Relaxed structures: Fm-3m Fe3Si(111) on P63/m Si3N4(0001)

4 cells of Fe3Si(111) on 1 of Si3N4(0001), with [01-1] along [11-20]; the film is strained by −4.2% and −4.2% in the plane and +4.6% along its normal. The learned potential PET-MAD placed the film on the substrate, for up to three pairs of terminations. DFT then relaxed up to 6 Å on each side of the interface, with the rest of the substrate held and the rest of the film rigid, and the same atoms of each slab alone.

The interface (48 Fe, 52 N and 55 Si atoms), relaxed in r2SCAN+rVV10:
155
Lattice="7.5971 0 0 -3.7985 6.5793 0 0 0 46.08" pbc="T T F"
N -0.004 4.39 7.007
N 5.223 0.261 7.2
N 1.411 1.934 7.207
N 4.756 4.396 7.204
Si 0.042 2.711 7.473
Si -1.481 5.187 7.476
Si 1.431 5.266 7.471
Si 5.189 1.179 8.605
Si 2.226 1.498 8.606
Si 3.978 3.906 8.607
N 3.799 2.194 8.663
N -1.04 2.274 8.703
N 2.345 4.546 8.704
N -1.315 6.343 8.705
N 5.251 0.237 10.126
N 1.377 1.915 10.126
N -0.002 4.386 10.124
N 4.764 4.431 10.127
Si -0.185 2.654 10.177
Si 1.59 5.095 10.179
Si -1.41 5.412 10.18
Si 5.178 1.157 11.589
Si 2.211 1.518 11.588
N -1.023 2.185 11.602
N 3.799 2.193 11.593
Si 4.006 3.905 11.589
N 2.416 4.599 11.602
N -1.394 6.373 11.603
N 5.205 0.201 13.045
N 1.37 1.972 13.045
Si -0.215 2.672 13.045
N 0 4.386 13.045
N 4.821 4.407 13.045
Si 1.592 5.057 13.045
Si -1.377 5.43 13.045
Si 5.176 1.149 14.496
Si 2.206 1.522 14.496
N -1.022 2.172 14.496
N 3.799 2.193 14.496
Si 4.014 3.907 14.496
N 2.428 4.608 14.496
N -1.406 6.378 14.496
N 5.205 0.201 15.947
N 1.37 1.972 15.947
Si -0.215 2.672 15.947
N 0 4.386 15.947
N 4.821 4.407 15.947
Si 1.592 5.057 15.947
Si -1.377 5.43 15.947
Si 5.176 1.149 17.399
Si 2.206 1.522 17.399
N -1.022 2.172 17.399
N 3.799 2.193 17.399
Si 4.014 3.907 17.399
N 2.428 4.608 17.399
N -1.406 6.378 17.399
N 5.205 0.201 18.85
N 1.37 1.972 18.85
Si -0.215 2.672 18.85
N 0 4.386 18.85
N 4.821 4.407 18.85
Si 1.592 5.057 18.85
Si -1.377 5.43 18.85
Si 5.182 1.159 20.295
Si 2.21 1.512 20.296
N -1.014 2.18 20.308
N 3.798 2.193 20.293
Si 4.001 3.909 20.295
N 2.417 4.611 20.308
N -1.404 6.368 20.307
N 5.218 0.222 21.746
N 1.381 1.951 21.745
N 4.798 4.41 21.743
Si -0.19 2.672 21.761
N 0.001 4.387 21.777
Si 1.581 5.079 21.761
Si -1.389 5.41 21.76
Si 5.189 1.185 23.194
Si 2.229 1.492 23.193
N -1.011 2.202 23.216
N 3.797 2.193 23.215
Si 3.977 3.903 23.191
N 2.397 4.602 23.218
N -1.386 6.353 23.217
N 5.222 0.238 24.601
N 1.393 1.939 24.6
N 4.78 4.404 24.599
Si -0.176 2.582 24.705
N 0 4.386 24.708
Si 1.65 5.136 24.706
Si -1.475 5.441 24.706
Fe 5.525 1.109 26.23
Fe 1.994 1.243 26.231
Fe 3.88 4.231 26.231
Fe 0.002 4.387 26.627
Fe -0.086 2.121 27.207
Fe 2.007 5.442 27.206
Fe -1.918 5.594 27.206
Fe 3.8 2.192 27.466
Fe 0.002 0.001 28.048
Fe 1.811 3.282 28.026
Fe -1.859 3.372 28.027
Fe 0.054 6.504 28.025
Si 1.916 1.072 28.882
Si 5.713 1.121 28.882
Si 3.773 4.386 28.882
Si 0.002 4.386 29.078
Fe 0.014 2.17 29.723
Fe -1.921 5.484 29.723
Fe 1.916 5.503 29.722
Fe 3.802 2.192 29.791
Fe -1.884 3.292 30.579
Fe 1.894 3.299 30.578
Fe -3.796 6.578 30.589
Fe -0.001 6.566 30.579
Fe 1.904 1.097 31.424
Fe 5.7 1.097 31.424
Fe 3.802 4.384 31.424
Fe 0.004 4.385 31.479
Si 0.004 2.193 32.224
Si 3.802 2.193 32.224
Si -1.896 5.482 32.224
Si 1.903 5.482 32.224
Fe 0.004 -0.001 33.072
Fe 3.802 -0.001 33.072
Fe -1.896 3.289 33.072
Fe 1.903 3.289 33.072
Fe 1.903 1.096 33.919
Fe 5.701 1.096 33.919
Fe 0.004 4.386 33.919
Fe 3.802 4.386 33.919
Fe 0.004 2.193 34.766
Fe 3.802 2.193 34.766
Fe -1.896 5.482 34.766
Fe 1.903 5.482 34.766
Si 0.004 -0.001 35.613
Si 3.802 -0.001 35.613
Si -1.896 3.289 35.613
Si 1.903 3.289 35.613
Fe 1.903 1.096 36.46
Fe 5.701 1.096 36.46
Fe 0.004 4.386 36.46
Fe 3.802 4.386 36.46
Fe 0.004 2.193 37.307
Fe 3.802 2.193 37.307
Fe -1.896 5.482 37.307
Fe 1.903 5.482 37.307
Fe 0.004 -0.001 38.154
Fe 3.802 -0.001 38.154
Fe -1.896 3.289 38.154
Fe 1.903 3.289 38.154
Si 1.903 1.096 39.001
Si 5.701 1.096 39.001
Si 0.004 4.386 39.001
Si 3.802 4.386 39.001

The strained slab of Fm-3m Fe3Si(111) alone (48 Fe and 16 Si atoms), relaxed in r2SCAN+rVV10:
64
Lattice="7.5971 0 0 -3.7985 6.5793 0 0 0 25.92" pbc="T T F"
Fe 1.897 1.101 6.651
Fe 5.695 1.101 6.651
Fe -0.002 4.39 6.651
Fe 3.796 4.39 6.651
Fe -0.007 2.2 7.615
Fe 3.791 2.2 7.615
Fe -1.907 5.49 7.615
Fe 1.892 5.49 7.615
Fe 3.792 0.006 8.276
Fe 7.591 0.006 8.276
Fe 1.893 3.296 8.276
Fe 5.691 3.296 8.276
Si 1.903 1.097 9.275
Si 5.701 1.097 9.275
Si 0.004 4.387 9.275
Si 3.802 4.387 9.275
Fe 0.009 2.191 10.054
Fe 3.807 2.191 10.054
Fe -1.89 5.48 10.054
Fe 1.908 5.48 10.054
Fe 0.005 0 10.883
Fe 3.803 0 10.883
Fe -1.894 3.289 10.883
Fe 1.904 3.289 10.883
Fe 1.905 1.096 11.752
Fe 5.703 1.096 11.752
Fe 0.005 4.386 11.752
Fe 3.804 4.386 11.752
Si 0.005 2.193 12.537
Si 3.803 2.193 12.537
Si -1.895 5.483 12.537
Si 1.904 5.483 12.537
Fe 0.004 0 13.384
Fe 3.803 0 13.384
Fe -1.895 3.29 13.384
Fe 1.904 3.29 13.384
Fe 1.904 1.097 14.231
Fe 5.702 1.097 14.231
Fe 0.005 4.386 14.231
Fe 3.803 4.386 14.231
Fe 0.005 2.193 15.078
Fe 3.803 2.193 15.078
Fe -1.895 5.483 15.078
Fe 1.904 5.483 15.078
Si 0.004 0 15.925
Si 3.803 0 15.925
Si -1.895 3.29 15.925
Si 1.904 3.29 15.925
Fe 1.904 1.097 16.772
Fe 5.702 1.097 16.772
Fe 0.005 4.386 16.772
Fe 3.803 4.386 16.772
Fe 0.005 2.193 17.619
Fe 3.803 2.193 17.619
Fe -1.895 5.483 17.619
Fe 1.904 5.483 17.619
Fe 0.004 0 18.466
Fe 3.803 0 18.466
Fe -1.895 3.29 18.466
Fe 1.904 3.29 18.466
Si 1.904 1.097 19.313
Si 5.702 1.097 19.313
Si 0.005 4.386 19.313
Si 3.803 4.386 19.313

The interface (48 Fe, 52 N and 55 Si atoms), relaxed in r2SCAN+rVV10:
155
Lattice="7.5971 0 0 -3.7985 6.5793 0 0 0 46.08" pbc="T T F"
N -0.004 4.39 7.011
N 5.223 0.261 7.205
N 1.411 1.934 7.211
N 4.756 4.396 7.208
Si 0.042 2.711 7.478
Si -1.481 5.187 7.48
Si 1.431 5.266 7.475
Si 5.189 1.179 8.609
Si 2.226 1.498 8.611
Si 3.978 3.906 8.612
N 3.799 2.194 8.667
N -1.04 2.274 8.707
N 2.345 4.546 8.709
N -1.315 6.343 8.71
N 5.251 0.237 10.13
N 1.377 1.915 10.13
N -0.002 4.386 10.128
N 4.764 4.431 10.131
Si -0.185 2.654 10.182
Si 1.59 5.095 10.184
Si -1.41 5.412 10.184
Si 5.178 1.157 11.593
Si 2.211 1.518 11.593
N -1.023 2.185 11.607
N 3.799 2.193 11.597
Si 4.006 3.905 11.593
N 2.416 4.599 11.607
N -1.394 6.373 11.608
N 5.205 0.201 13.049
N 1.37 1.972 13.049
Si -0.215 2.672 13.049
N 0 4.386 13.049
N 4.821 4.407 13.049
Si 1.592 5.057 13.049
Si -1.377 5.43 13.049
Si 5.176 1.149 14.501
Si 2.206 1.522 14.501
N -1.022 2.172 14.501
N 3.799 2.193 14.501
Si 4.014 3.907 14.501
N 2.428 4.608 14.501
N -1.406 6.378 14.501
N 5.205 0.201 15.952
N 1.37 1.972 15.952
Si -0.215 2.672 15.952
N 0 4.386 15.952
N 4.821 4.407 15.952
Si 1.592 5.057 15.952
Si -1.377 5.43 15.952
Si 5.176 1.149 17.403
Si 2.206 1.522 17.403
N -1.022 2.172 17.403
N 3.799 2.193 17.403
Si 4.014 3.907 17.403
N 2.428 4.608 17.403
N -1.406 6.378 17.403
N 5.205 0.201 18.855
N 1.37 1.972 18.855
Si -0.215 2.672 18.855
N 0 4.386 18.855
N 4.821 4.407 18.855
Si 1.592 5.057 18.855
Si -1.377 5.43 18.855
Si 5.184 1.16 20.3
Si 2.212 1.509 20.299
N -1.014 2.182 20.315
N 3.799 2.193 20.296
Si 4.001 3.909 20.3
N 2.415 4.609 20.314
N -1.401 6.365 20.315
N 1.383 1.949 21.749
N 5.218 0.223 21.751
Si -0.188 2.669 21.767
N 0.001 4.385 21.78
N 4.796 4.407 21.751
Si 1.581 5.082 21.767
Si -1.391 5.406 21.767
Si 5.191 1.196 23.195
Si 2.238 1.486 23.195
N -1.002 2.198 23.229
N 3.798 2.194 23.193
Si 3.966 3.899 23.195
N 2.395 4.613 23.229
N -1.394 6.348 23.228
N 5.195 0.253 24.6
N 1.419 1.953 24.6
N 4.78 4.375 24.6
Si -0.152 2.579 24.708
N 0 4.386 24.685
Si 1.641 5.158 24.708
Si -1.489 5.422 24.707
Fe 5.603 0.927 26.296
Fe 1.799 1.26 26.294
Fe 3.992 4.388 26.295
Fe -0.001 4.385 26.598
Fe -0.149 2.165 27.174
Fe 3.796 2.192 27.242
Fe 1.997 5.365 27.173
Fe -1.848 5.624 27.175
Si 1.838 3.252 28.119
Si -1.901 3.357 28.117
Si 0.063 6.543 28.119
Si 3.798 6.577 28.089
Fe 1.913 1.1 28.82
Fe 5.687 1.103 28.822
Fe 3.796 4.369 28.82
Fe 0 4.383 28.932
Fe -0.005 2.175 29.701
Fe 3.8 2.189 29.738
Fe -1.908 5.492 29.7
Fe 1.916 5.482 29.7
Fe -1.897 3.293 30.57
Fe 1.895 3.283 30.568
Fe -3.797 6.575 30.558
Fe 0.009 6.571 30.571
Si 1.903 1.09 31.356
Si 5.704 1.094 31.357
Si 0.004 4.381 31.383
Si 3.799 4.382 31.355
Fe 0.004 2.188 32.185
Fe 3.803 2.188 32.185
Fe -1.895 5.478 32.185
Fe 1.904 5.478 32.185
Fe -1.895 3.284 33.032
Fe 1.904 3.284 33.032
Fe -3.794 6.574 33.032
Fe 0.004 6.574 33.032
Fe 1.904 1.091 33.88
Fe 5.702 1.091 33.88
Fe 0.004 4.381 33.88
Fe 3.803 4.381 33.88
Si 0.004 2.188 34.727
Si 3.803 2.188 34.727
Si -1.895 5.478 34.727
Si 1.904 5.478 34.727
Fe -1.895 3.284 35.574
Fe 1.904 3.284 35.574
Fe -3.794 6.574 35.574
Fe 0.004 6.574 35.574
Fe 1.904 1.091 36.421
Fe 5.702 1.091 36.421
Fe 0.004 4.381 36.421
Fe 3.803 4.381 36.421
Fe 0.004 2.188 37.268
Fe 3.803 2.188 37.268
Fe -1.895 5.478 37.268
Fe 1.904 5.478 37.268
Si -1.895 3.284 38.115
Si 1.904 3.284 38.115
Si -3.794 6.574 38.115
Si 0.004 6.574 38.115
Fe 1.904 1.091 38.962
Fe 5.702 1.091 38.962
Fe 0.004 4.381 38.962
Fe 3.803 4.381 38.962

The strained slab of Fm-3m Fe3Si(111) alone (48 Fe and 16 Si atoms), relaxed in r2SCAN+rVV10:
64
Lattice="7.5971 0 0 -3.7985 6.5793 0 0 0 25.92" pbc="T T F"
Fe 1.897 1.097 6.746
Fe 5.695 1.097 6.746
Fe -0.003 4.386 6.747
Fe 3.796 4.386 6.747
Fe -0.002 2.193 7.609
Fe 3.796 2.193 7.61
Fe -1.902 5.483 7.609
Fe 1.897 5.483 7.609
Si 3.796 -0.001 8.411
Si 7.595 0 8.41
Si 1.897 3.289 8.411
Si 5.696 3.29 8.41
Fe 1.898 1.096 9.182
Fe 5.696 1.096 9.181
Fe -0.001 4.385 9.182
Fe 3.797 4.385 9.181
Fe -0.001 2.192 10.064
Fe 3.798 2.192 10.064
Fe -1.9 5.482 10.063
Fe 1.898 5.482 10.063
Fe 1.899 3.288 10.904
Fe 5.698 3.288 10.903
Fe -3.798 6.578 10.903
Fe 0 6.577 10.904
Si 1.9 1.094 11.706
Si 5.699 1.095 11.703
Si 0.001 4.384 11.705
Si 3.8 4.384 11.703
Fe 0.002 2.191 12.537
Fe 3.8 2.191 12.537
Fe -1.897 5.48 12.537
Fe 1.901 5.48 12.537
Fe -1.897 3.287 13.384
Fe 1.901 3.287 13.384
Fe -3.797 6.577 13.384
Fe 0.002 6.577 13.384
Fe 1.901 1.094 14.231
Fe 5.7 1.094 14.231
Fe 0.002 4.384 14.231
Fe 3.8 4.384 14.231
Si 0.002 2.191 15.078
Si 3.8 2.191 15.078
Si -1.897 5.48 15.078
Si 1.901 5.48 15.078
Fe -1.897 3.287 15.925
Fe 1.901 3.287 15.925
Fe -3.797 6.577 15.925
Fe 0.002 6.577 15.925
Fe 1.901 1.094 16.772
Fe 5.7 1.094 16.772
Fe 0.002 4.384 16.772
Fe 3.8 4.384 16.772
Fe 0.002 2.191 17.619
Fe 3.8 2.191 17.619
Fe -1.897 5.48 17.619
Fe 1.901 5.48 17.619
Si -1.897 3.287 18.466
Si 1.901 3.287 18.466
Si -3.797 6.577 18.466
Si 0.002 6.577 18.466
Fe 1.901 1.094 19.313
Fe 5.7 1.094 19.313
Fe 0.002 4.384 19.313
Fe 3.8 4.384 19.313

The interface (48 Fe, 52 N and 55 Si atoms), relaxed in r2SCAN+rVV10:
155
Lattice="7.5971 0 0 -3.7985 6.5793 0 0 0 46.08" pbc="T T F"
N -0.004 4.39 7.048
N 5.223 0.261 7.241
N 1.411 1.934 7.248
N 4.756 4.396 7.245
Si 0.042 2.711 7.514
Si -1.481 5.187 7.517
Si 1.431 5.266 7.512
Si 5.189 1.179 8.646
Si 2.226 1.498 8.648
Si 3.978 3.906 8.649
N 3.799 2.194 8.704
N -1.04 2.274 8.744
N 2.345 4.546 8.745
N -1.315 6.343 8.747
N 5.251 0.237 10.167
N 1.377 1.915 10.167
Si -0.185 2.654 10.219
N -0.002 4.386 10.165
N 4.764 4.431 10.168
Si 1.59 5.095 10.221
Si -1.41 5.412 10.221
Si 5.178 1.157 11.63
Si 2.211 1.518 11.63
N -1.023 2.185 11.644
N 3.799 2.193 11.634
Si 4.006 3.905 11.63
N 2.416 4.599 11.644
N -1.394 6.373 11.645
N 5.205 0.201 13.086
N 1.37 1.972 13.086
Si -0.215 2.672 13.086
N 0 4.386 13.086
N 4.821 4.407 13.086
Si 1.592 5.057 13.086
Si -1.377 5.43 13.086
Si 5.176 1.149 14.537
Si 2.206 1.522 14.537
N -1.022 2.172 14.537
N 3.799 2.193 14.537
Si 4.014 3.907 14.537
N 2.428 4.608 14.537
N -1.406 6.378 14.537
N 5.205 0.201 15.989
N 1.37 1.972 15.989
Si -0.215 2.672 15.989
N 0 4.386 15.989
N 4.821 4.407 15.989
Si 1.592 5.057 15.989
Si -1.377 5.43 15.989
Si 5.176 1.149 17.44
Si 2.206 1.522 17.44
N -1.022 2.172 17.44
N 3.799 2.193 17.44
Si 4.014 3.907 17.44
N 2.428 4.608 17.44
N -1.406 6.378 17.44
N 5.205 0.201 18.891
N 1.37 1.972 18.891
Si -0.215 2.672 18.891
N 0 4.386 18.891
N 4.821 4.407 18.891
Si 1.592 5.057 18.891
Si -1.377 5.43 18.891
Si 5.184 1.161 20.334
Si 2.212 1.511 20.334
N -1.013 2.179 20.35
N 3.799 2.193 20.332
Si 4.001 3.909 20.334
N -1.404 6.368 20.349
N 2.418 4.612 20.35
N 5.215 0.224 21.786
N 1.386 1.952 21.786
Si -0.185 2.675 21.801
N 0 4.386 21.801
N 4.796 4.404 21.786
Si 1.575 5.082 21.801
Si -1.389 5.403 21.8
Si 5.205 1.215 23.212
Si 2.248 1.466 23.212
N 3.799 2.194 23.239
Si 3.944 3.901 23.212
N -0.995 2.215 23.259
N 2.38 4.611 23.259
N -1.384 6.334 23.258
N 5.257 0.289 24.628
N 1.42 1.884 24.628
N 4.72 4.408 24.628
N 0 4.387 24.714
Si -0.15 2.571 24.756
Si 1.648 5.165 24.756
Si -1.498 5.425 24.756
Si 5.656 0.834 26.264
Si 1.694 1.268 26.264
Si 4.05 4.482 26.265
Si 0.001 4.388 26.578
Fe 3.8 2.195 27.029
Fe -0.269 2.178 27.057
Fe 2.05 5.259 27.058
Fe -1.779 5.727 27.058
Fe 0.001 0.002 27.81
Fe 1.829 3.176 27.906
Fe -1.961 3.411 27.906
Fe 0.137 6.577 27.905
Fe 1.917 1.064 28.794
Fe 5.721 1.128 28.794
Fe 3.764 4.392 28.793
Fe 0.003 4.388 28.871
Si 0.017 2.194 29.619
Si 3.801 2.196 29.621
Si -1.903 5.472 29.619
Si 1.896 5.496 29.619
Fe 0.004 0.002 30.392
Fe 3.804 0.009 30.421
Fe 1.908 3.286 30.421
Fe 5.694 3.29 30.422
Fe 1.903 1.095 31.277
Fe 5.706 1.097 31.278
Fe 0.006 4.387 31.277
Fe 3.802 4.39 31.277
Fe 0.008 2.193 32.083
Fe 3.806 2.193 32.083
Fe -1.892 5.482 32.083
Fe 1.907 5.482 32.083
Si 0.008 0 32.93
Si 3.806 0 32.93
Si -1.892 3.289 32.93
Si 1.907 3.289 32.93
Fe 1.907 1.096 33.777
Fe 5.705 1.096 33.777
Fe 0.008 4.386 33.777
Fe 3.806 4.386 33.777
Fe 0.008 2.193 34.624
Fe 3.806 2.193 34.624
Fe -1.892 5.482 34.624
Fe 1.907 5.482 34.624
Fe 0.008 0 35.471
Fe 3.806 0 35.471
Fe -1.892 3.289 35.471
Fe 1.907 3.289 35.471
Si 1.907 1.096 36.318
Si 5.705 1.096 36.318
Si 0.008 4.386 36.318
Si 3.806 4.386 36.318
Fe 0.008 2.193 37.165
Fe 3.806 2.193 37.165
Fe -1.892 5.482 37.165
Fe 1.907 5.482 37.165
Fe 0.008 0 38.012
Fe 3.806 0 38.012
Fe -1.892 3.289 38.012
Fe 1.907 3.289 38.012
Fe 1.907 1.096 38.859
Fe 5.705 1.096 38.859
Fe 0.008 4.386 38.859
Fe 3.806 4.386 38.859

The strained slab of Fm-3m Fe3Si(111) alone (48 Fe and 16 Si atoms), relaxed in r2SCAN+rVV10:
64
Lattice="7.5971 0 0 -3.7985 6.5793 0 0 0 25.92" pbc="T T F"
Si 1.899 1.107 6.845
Si 5.696 1.108 6.844
Si -0.001 4.396 6.844
Si 3.798 4.395 6.844
Fe -0.001 2.203 7.46
Fe 3.798 2.203 7.463
Fe -1.901 5.493 7.459
Fe 1.899 5.493 7.457
Fe -0.001 0.009 8.306
Fe 3.799 0.009 8.306
Fe -1.899 3.3 8.304
Fe 1.899 3.3 8.304
Fe 1.901 1.106 9.238
Fe 5.699 1.106 9.238
Fe 0.001 4.394 9.238
Fe 3.8 4.394 9.238
Si 0.002 2.201 10.036
Si 3.8 2.201 10.037
Si -1.898 5.492 10.035
Si 1.901 5.492 10.034
Fe 0.002 0.008 10.864
Fe 3.8 0.008 10.864
Fe -1.897 3.298 10.865
Fe 1.901 3.298 10.865
Fe 1.903 1.104 11.714
Fe 5.702 1.104 11.713
Fe 0.004 4.394 11.713
Fe 3.802 4.394 11.713
Fe 0.006 2.199 12.537
Fe 3.804 2.199 12.537
Fe -1.893 5.489 12.537
Fe 1.905 5.489 12.537
Si 0.006 0.006 13.384
Si 3.804 0.006 13.384
Si -1.893 3.296 13.384
Si 1.905 3.296 13.384
Fe 1.905 1.103 14.231
Fe 5.704 1.103 14.231
Fe 0.006 4.392 14.231
Fe 3.804 4.392 14.231
Fe 0.006 2.199 15.078
Fe 3.804 2.199 15.078
Fe -1.893 5.489 15.078
Fe 1.905 5.489 15.078
Fe 0.006 0.006 15.925
Fe 3.804 0.006 15.925
Fe -1.893 3.296 15.925
Fe 1.905 3.296 15.925
Si 1.905 1.103 16.772
Si 5.704 1.103 16.772
Si 0.006 4.392 16.772
Si 3.804 4.392 16.772
Fe 0.006 2.199 17.619
Fe 3.804 2.199 17.619
Fe -1.893 5.489 17.619
Fe 1.905 5.489 17.619
Fe 0.006 0.006 18.466
Fe 3.804 0.006 18.466
Fe -1.893 3.296 18.466
Fe 1.905 3.296 18.466
Fe 1.905 1.103 19.313
Fe 5.704 1.103 19.313
Fe 0.006 4.392 19.313
Fe 3.804 4.392 19.313
